Relaxed surfaces of CrVO4 (Cmcm)

Miller indices refer to the conventional cell with roughly a = 5.6 Å, b = 8.2 Å, c = 6.0 Å. A slab's termination, or an adsorbate's site, needn't be the most stable one. Unless it was free, the lattice is the bulk crystal's, which may come from another functional.

A (010) slab with OH added as an adsorbate (4 Cr, 1 H, 17 O and 4 V atoms, net moment 1 μB), relaxed in r2SCAN+U with the first 8 atoms held:
26
Lattice="5.57 0 0 0 6.0145 0 0 0 22.8087" pbc="T T F"
O 3.964 4.833 6.118
O 1.162 4.315 6.372
V 2.629 4.659 7.159
Cr 5.155 3.997 7.319
O 0.214 2.249 7.771
O 3.301 3.373 8.15
O 5.439 5.583 8.325
O 2.591 5.93 8.275
V 0.133 1.096 8.969
O 4.233 1.386 9.939
O 1.558 1.393 10.024
Cr 2.951 2.917 10.123
Cr 2.873 5.92 10.164
O 1.607 4.366 10.335
O 4.208 4.39 10.408
V 0.138 4.386 11.382
O 2.925 0.043 12.124
O 2.917 2.691 12.08
O 0.139 3.109 12.324
O 0.145 5.812 12.359
V 2.922 1.376 13.094
Cr 0.137 0.303 14.087
O 1.557 1.301 14.226
O 4.292 1.307 14.22
H 0.131 4.002 14.333
O 0.129 4.781 14.916

A (010) slab with O added as an adsorbate (4 Cr, 17 O and 4 V atoms, net moment 2 μB), relaxed in r2SCAN+U with the first 8 atoms held:
25
Lattice="5.57 0 0 0 6.0145 0 0 0 22.8087" pbc="T T F"
O 3.964 4.833 6.118
O 1.162 4.315 6.372
V 2.629 4.659 7.159
Cr 5.155 3.997 7.319
O 0.214 2.249 7.771
O 3.301 3.373 8.15
O 5.439 5.583 8.325
O 2.591 5.93 8.275
V 0.132 1.095 8.969
O 4.23 1.39 9.934
O 1.559 1.394 10.022
Cr 2.951 2.932 10.123
Cr 2.873 5.929 10.165
O 1.601 4.379 10.352
O 4.215 4.405 10.423
V 0.137 4.3 11.408
O 2.93 0.08 12.114
O 2.91 2.725 12.082
O 0.127 2.893 12.115
O 0.155 5.57 12.608
V 2.923 1.407 13.09
Cr 0.139 0.299 14.212
O 1.548 1.315 14.205
O 4.307 1.32 14.197
O 0.14 5.169 15.264

A (010) slab (4 Cr, 16 O and 4 V atoms), relaxed in r2SCAN+U with the first 8 atoms held:
24
Lattice="5.57 0 0 0 6.0145 0 0 0 22.8087" pbc="T T F"
O 3.964 4.833 6.118
O 1.162 4.315 6.372
V 2.629 4.659 7.159
Cr 5.155 3.997 7.319
O 0.214 2.249 7.771
O 3.301 3.373 8.15
O 5.439 5.583 8.325
O 2.591 5.93 8.275
V 0.13 1.095 8.967
O 4.223 1.397 9.922
O 1.564 1.4 10.01
Cr 2.948 2.949 10.112
Cr 2.872 5.948 10.178
O 1.59 4.388 10.354
O 4.22 4.42 10.431
V 0.134 4.192 11.399
O 0.11 2.707 11.96
O 2.937 0.17 12.136
O 2.889 2.832 12.069
O 0.163 5.278 12.751
V 2.917 1.527 13.094
Cr 0.128 0.565 13.966
O 4.25 1.512 14.241
O 1.595 1.473 14.255
